Relaxed surfaces of Hf4ZrN4 (I4/m)

Miller indices refer to the conventional cell with roughly a = 7.2 Å, c = 4.5 Å. A slab's termination, or an adsorbate's site, needn't be the most stable one. Unless it was free, the lattice is the bulk crystal's, which may come from another functional.

A (001) slab with O added as an adsorbate (16 Hf, 16 N, 1 O and 4 Zr atoms), relaxed in RPBE with the first 18 atoms held:
37
Lattice="7.2685 0 0 0 7.2685 0 0 0 21.8381" pbc="T T F"
N 5.04 0.744 6.175
N 0.744 2.228 6.175
N 6.525 5.04 6.175
N 2.228 6.525 6.175
Hf 2.819 1.358 6.345
Hf 5.91 2.819 6.345
Hf 1.358 4.449 6.345
Hf 4.449 5.91 6.345
Zr 0 0 6.35
N 2.916 1.417 8.499
N 5.852 2.916 8.499
Zr 3.634 3.634 8.537
N 1.417 4.353 8.499
N 4.353 5.852 8.499
Hf 5.057 0.758 8.56
Hf 0.758 2.211 8.56
Hf 6.511 5.057 8.56
Hf 2.211 6.511 8.56
Zr 0 0 10.811
N 5.066 0.71 10.837
Hf 2.895 1.439 10.772
N 0.709 2.203 10.837
Hf 5.83 2.895 10.772
Hf 1.439 4.373 10.772
N 6.559 5.066 10.837
Hf 4.373 5.83 10.772
N 2.203 6.559 10.837
Hf 4.998 0.823 12.964
Hf 0.823 2.27 12.964
Zr 3.634 3.635 12.964
Hf 6.446 4.997 12.964
Hf 2.271 6.446 12.964
O 0 0.001 13.155
N 2.878 1.391 13.169
N 5.878 2.878 13.169
N 1.391 4.391 13.169
N 4.391 5.878 13.169

A (101) slab (12 Hf, 12 N and 3 Zr atoms), relaxed in r2SCAN:
27
Lattice="5.5704 0 0 0.9086 5.4958 0 0 0 25.636" pbc="T T F"
Hf 5.597 3.004 7.653
N 4.684 4.855 7.965
Hf 2.849 1.299 8.263
N 1.794 3.437 8.62
Zr 0.034 0.086 8.94
N 4.624 2.138 9.351
Hf 3.557 4.082 9.665
N 1.93 0.692 10.139
Hf 0.933 2.599 10.542
Hf 3.738 1.355 11.29
N 2.77 3.294 11.654
Hf 1.93 5.35 12.066
N 5.609 1.875 12.469
Zr 4.662 3.954 12.818
N 2.806 0.538 13.167
Hf 1.823 2.558 13.57
N 0.984 4.615 13.983
Hf 4.677 1.057 14.346
Hf 2.82 5.309 15.094
N 0.915 1.721 15.497
Hf 5.767 3.827 15.971
N 3.791 0.275 16.285
Zr 2.81 2.327 16.696
N 1.959 4.472 17.016
Hf 5.566 1.114 17.373
N 4.64 3.053 17.671
Hf 3.727 4.904 17.983

A (110) slab (24 Hf, 24 N and 6 Zr atoms), relaxed in r2SCAN:
54
Lattice="4.4995 0 0 0 10.1918 0 0 0 30.2877" pbc="T T F"
Zr 0 0.244 7.586
N 0 2.095 8.554
Hf 0 7.245 8.572
N 2.25 7.22 8.583
Hf 2.25 2.053 8.696
N 2.25 4.018 9.548
N 0 9.103 9.525
Hf 2.25 9.172 9.534
Hf 0 3.972 9.666
Hf 2.25 6.054 10.387
N 0 6.168 10.396
Hf 0 0.965 10.54
N 2.25 1.061 10.575
N 2.25 8.103 11.508
N 0 3.011 11.56
Hf 2.25 2.989 11.649
Hf 0 8.072 11.559
Zr 0 5.107 12.579
Zr 2.25 10.184 12.599
Hf 0 2.103 13.624
N 0 7.165 13.643
Hf 2.25 7.206 13.607
N 2.25 2.075 13.663
N 0 4.058 14.664
Hf 2.25 4.08 14.714
N 2.25 9.13 14.681
Hf 0 9.154 14.699
N 0 1.038 15.623
Hf 2.25 1.016 15.573
Hf 0 6.134 15.589
N 2.25 6.158 15.606
N 2.25 3.021 16.625
N 0 8.123 16.644
Hf 0 2.993 16.664
Hf 2.25 8.082 16.681
Zr 2.25 5.104 17.688
Zr 0 10.181 17.708
Hf 2.25 2.107 18.639
N 0 2.085 18.728
Hf 0 7.215 18.729
N 2.25 7.185 18.78
N 2.25 4.035 19.712
Hf 0 4.131 19.748
N 0 9.119 19.892
Hf 2.25 9.234 19.9
Hf 0 1.124 20.621
N 2.25 1.077 20.74
Hf 2.25 6.116 20.754
N 0 6.185 20.763
Hf 2.25 3.043 21.591
N 0 3.001 21.734
Hf 0 8.042 21.716
N 2.25 8.068 21.705
Zr 0 4.852 22.701

A (112) slab (40 Hf, 40 N and 10 Zr atoms), relaxed in r2SCAN:
90
Lattice="5.5704 0 0 0 20.3836 0 0 0 25.2905" pbc="T T F"
Zr 0.294 20.227 7.542
N 1.198 18.365 7.933
Hf 1.001 2.984 8.057
N 1.113 8.026 8.095
Hf 1.082 13.149 8.052
N 1.937 1.025 8.275
Hf 1.892 6.148 8.449
N 2.063 11.297 8.428
Hf 1.93 16.397 8.434
N 2.74 4.004 8.692
Hf 2.616 9.183 8.745
N 2.75 14.253 8.713
Hf 2.857 19.372 8.811
Hf 3.702 2.068 9.096
N 3.671 7.146 9.093
N 3.714 17.291 9.131
Hf 3.744 12.359 9.221
Zr 4.659 15.274 9.427
Zr 4.605 5.043 9.462
Hf 5.518 8.045 9.845
Hf 0.011 18.309 9.884
N 0.069 3.011 9.973
N 0.126 13.226 9.971
Hf 1.009 0.979 10.394
N 0.96 6.141 10.355
Hf 1.026 11.231 10.413
N 1.014 16.342 10.35
N 1.823 9.155 10.708
Hf 1.832 4.063 10.802
Hf 1.843 14.271 10.795
N 1.878 19.32 10.798
N 2.795 2.054 11.187
Hf 2.816 7.195 11.241
N 2.809 12.269 11.218
Hf 2.834 17.413 11.227
Zr 3.785 10.183 11.619
Zr 3.76 20.372 11.611
Hf 4.684 2.974 11.988
N 4.738 8.107 11.996
Hf 4.724 13.197 12.023
N 4.722 18.308 12.027
N 0.065 1.027 12.438
Hf 0.12 16.334 12.446
Hf 0.103 6.131 12.472
N 0.103 11.245 12.452
N 0.925 4.043 12.839
Hf 0.924 9.156 12.818
Hf 0.907 19.337 12.845
N 0.962 14.26 12.853
Hf 1.874 2.091 13.267
N 1.86 7.18 13.294
Hf 1.914 12.314 13.302
N 1.875 17.363 13.263
Zr 2.812 5.105 13.671
Zr 2.837 15.3 13.68
Hf 3.782 8.093 14.05
N 3.789 3.019 14.072
N 3.802 13.234 14.103
Hf 3.764 18.259 14.064
Hf 4.754 1.017 14.496
Hf 4.765 11.224 14.489
N 4.719 16.351 14.492
N 4.775 6.133 14.582
Hf 0.002 4.056 14.877
N 0.067 9.147 14.936
Hf 0.018 14.308 14.897
N 0.013 19.329 14.94
N 0.901 2.062 15.319
N 0.958 12.277 15.317
Hf 1.08 7.243 15.445
Hf 1.016 17.362 15.406
Zr 1.992 10.244 15.829
Zr 1.938 0.014 15.864
Hf 2.854 2.929 16.069
N 2.926 8.142 16.197
Hf 2.896 13.22 16.194
N 2.884 18.38 16.16
Hf 3.981 6.105 16.545
Hf 3.741 16.299 16.479
N 3.848 1.035 16.578
N 3.858 11.284 16.598
Hf 4.706 9.139 16.841
N 4.534 3.991 16.862
Hf 4.668 19.274 16.857
N 4.661 14.262 17.015
Hf 5.515 2.139 17.239
N 5.484 7.261 17.195
Hf 0.026 12.304 17.233
N 5.4 17.307 17.358
Zr 0.733 15.444 17.748

A (100) slab (12 Hf, 12 N and 3 Zr atoms), relaxed in r2SCAN with the first 9 atoms held:
27
Lattice="4.4995 0 0 0 7.2067 0 0 0 25.0834" pbc="T T F"
Zr 2.25 3.603 11.103
N 2.25 1.393 11.83
Hf 0 1.386 11.872
Hf 2.25 6.438 12.489
N 0 6.48 12.496
N 2.25 4.33 13.314
Hf 0 4.372 13.321
Hf 2.25 2.217 13.938
N 0 2.211 13.98
Zr 0 7.017 7.563
N 0 4.988 8.175
Hf 2.25 4.99 8.423
Hf 0 2.894 8.866
N 2.25 2.884 8.862
Hf 2.25 0.815 9.624
N 0 0.718 9.658
Hf 0 5.818 10.364
N 2.25 5.811 10.408
Zr 0 7.2 14.694
N 0 4.957 15.519
Hf 2.25 4.962 15.571
Hf 0 2.771 16.031
N 2.25 2.875 16.118
Hf 2.25 0.792 16.824
N 0 0.84 17.032
Hf 0 6.028 17.412
N 2.25 5.964 17.541

A (121) slab (16 Hf, 16 N and 4 Zr atoms), relaxed in r2SCAN with the first 13 atoms held:
36
Lattice="5.5704 0 0 2.7259 8.0056 0 0 0 25.4576" pbc="T T F"
N 5.535 6.37 11.397
N 8.245 7.998 11.408
N 2.777 1.526 11.452
N 5.488 3.154 11.463
Hf 0.88 1.594 12.685
Zr 3.634 6.349 12.74
Hf 6.475 7.931 12.717
Hf 3.663 3.099 12.795
Hf 6.365 4.767 12.763
N 4.626 1.539 14.017
N 1.766 3.167 14.028
N 4.595 4.7 14.072
N 7.305 6.328 14.084
Hf 5.629 6.328 7.638
Zr 2.661 7.806 7.565
Hf 2.791 4.786 7.725
N 6.491 4.79 8.801
N 3.602 3.239 8.903
N 3.7 6.337 8.854
N 6.462 7.911 8.874
Hf 4.495 1.609 10.066
Zr 1.776 3.145 10.096
Hf 4.703 4.733 10.072
Hf 4.581 7.909 10.129
Hf 7.414 6.394 10.167
Hf 2.721 4.812 15.299
Hf 5.403 6.295 15.343
Zr 2.76 1.519 15.365
Hf 8.061 8 15.376
Hf 5.651 3.12 15.462
N 0.936 1.455 16.598
N 6.495 4.793 16.569
N 3.501 6.386 16.663
N 6.316 7.837 16.742
Hf 4.426 7.95 17.709
Hf 7.25 6.261 17.763

A (112) slab (20 Hf, 20 N and 5 Zr atoms), relaxed in r2SCAN with the first 16 atoms held:
45
Lattice="5.5704 0 0 0 10.1918 0 0 0 24.8768" pbc="T T F"
Hf 1.822 4.071 10.763
N 1.853 9.142 10.777
N 2.793 2.077 11.192
Hf 2.816 7.207 11.202
Zr 3.753 0 11.616
Hf 4.69 2.985 12.03
N 4.713 8.115 12.04
N 0.083 1.049 12.455
Hf 0.114 6.12 12.469
N 0.944 4.046 12.835
Hf 0.913 9.167 12.822
Hf 1.907 2.111 13.261
N 1.885 7.173 13.25
Zr 2.845 5.096 13.674
N 3.805 3.019 14.098
Hf 3.782 8.08 14.088
Zr 0.269 10.057 7.551
N 1.169 8.187 7.934
Hf 0.997 3 8.044
N 1.922 1.045 8.28
Hf 1.884 6.218 8.422
N 2.722 4.041 8.685
Hf 2.835 9.195 8.807
Hf 3.7 2.093 9.104
N 3.689 7.101 9.119
Zr 4.615 5.088 9.437
Hf 5.56 8.124 9.883
N 0.057 3.04 9.972
Hf 1.001 1.002 10.397
N 0.98 6.147 10.35
Hf 4.77 1.014 14.5
N 4.792 6.132 14.587
Hf 0.024 4.063 14.889
N 0.059 9.136 14.945
N 0.926 2.07 15.322
Hf 1.079 7.237 15.441
Zr 1.975 0.033 15.84
Hf 2.875 2.941 16.082
N 2.929 8.132 16.223
N 3.863 1.068 16.589
Hf 3.993 6.097 16.557
N 4.553 3.997 16.881
Hf 4.695 9.129 16.862
Hf 5.54 2.151 17.246
N 5.497 7.257 17.203

A (110) slab (12 Hf, 12 N and 3 Zr atoms), relaxed in r2SCAN with the first 9 atoms held:
27
Lattice="4.4995 0 0 2.2498 5.0959 0 0 0 29.2632" pbc="T T F"
Zr 2.25 0 12.596
N 2.25 2.077 13.645
Hf 4.5 2.111 13.62
N 4.5 4.046 14.673
Hf 2.25 4.071 14.707
Hf 2.25 1.024 15.58
N 4.5 1.049 15.615
N 2.25 3.019 16.642
Hf 4.5 2.985 16.667
Zr 4.5 0.174 7.602
N 4.5 2.023 8.572
Hf 2.25 2.011 8.655
N 2.25 4.04 9.512
Hf 4.5 4.001 9.556
Hf 4.5 0.972 10.546
N 2.25 1.06 10.543
Hf 2.25 3.021 11.588
N 4.5 3.011 11.551
Zr 2.25 5.087 17.72
Hf 2.25 2.152 18.678
N 4.5 2.089 18.763
N 2.25 4.026 19.856
Hf 4.5 4.122 19.877
Hf 4.5 1.071 20.623
N 2.25 1.1 20.734
Hf 2.25 2.929 21.66
N 4.5 2.922 21.736

A (100) slab (24 Hf, 24 N and 6 Zr atoms), relaxed in r2SCAN:
54
Lattice="4.4995 0 0 0 14.4134 0 0 0 25.81" pbc="T T F"
Zr 0 14.164 7.587
N 0 4.814 8.224
N 0 12.159 8.235
Hf 2.25 4.791 8.346
Hf 2.25 12.142 8.483
N 2.25 10.012 8.81
Hf 0 2.76 8.866
N 2.25 2.834 8.878
Hf 0 10.099 9.026
Hf 2.25 0.732 9.638
N 0 0.657 9.683
N 0 7.973 9.652
Hf 2.25 8.084 9.737
N 2.25 5.799 10.22
Hf 0 5.877 10.176
Hf 0 12.997 10.416
N 2.25 13.006 10.476
Zr 2.25 3.551 11.119
Zr 2.25 10.809 11.18
N 2.25 1.38 11.827
N 2.25 8.575 11.813
Hf 0 1.377 11.852
Hf 0 8.62 11.898
Hf 2.25 6.402 12.363
N 0 6.468 12.416
N 0 13.688 12.534
Hf 2.25 13.656 12.535
N 2.25 4.329 13.276
Hf 0 4.361 13.275
N 2.25 11.548 13.394
Hf 0 11.614 13.447
Hf 2.25 9.397 13.912
N 0 2.223 13.983
Hf 2.25 2.226 13.958
N 0 9.442 13.997
Zr 0 7.208 14.63
Zr 0 0.053 14.691
N 0 5.011 15.334
Hf 2.25 5.02 15.394
Hf 2.25 12.139 15.634
N 0 12.217 15.59
N 2.25 2.946 16.127
Hf 0 9.933 16.073
Hf 0 2.871 16.172
N 2.25 10.043 16.158
Hf 2.25 7.918 16.784
N 0 0.769 16.932
Hf 2.25 0.844 16.944
N 0 8.004 17
Hf 0 5.875 17.327
Hf 0 13.226 17.464
N 2.25 5.858 17.575
N 2.25 13.203 17.586
Zr 2.25 3.853 18.223
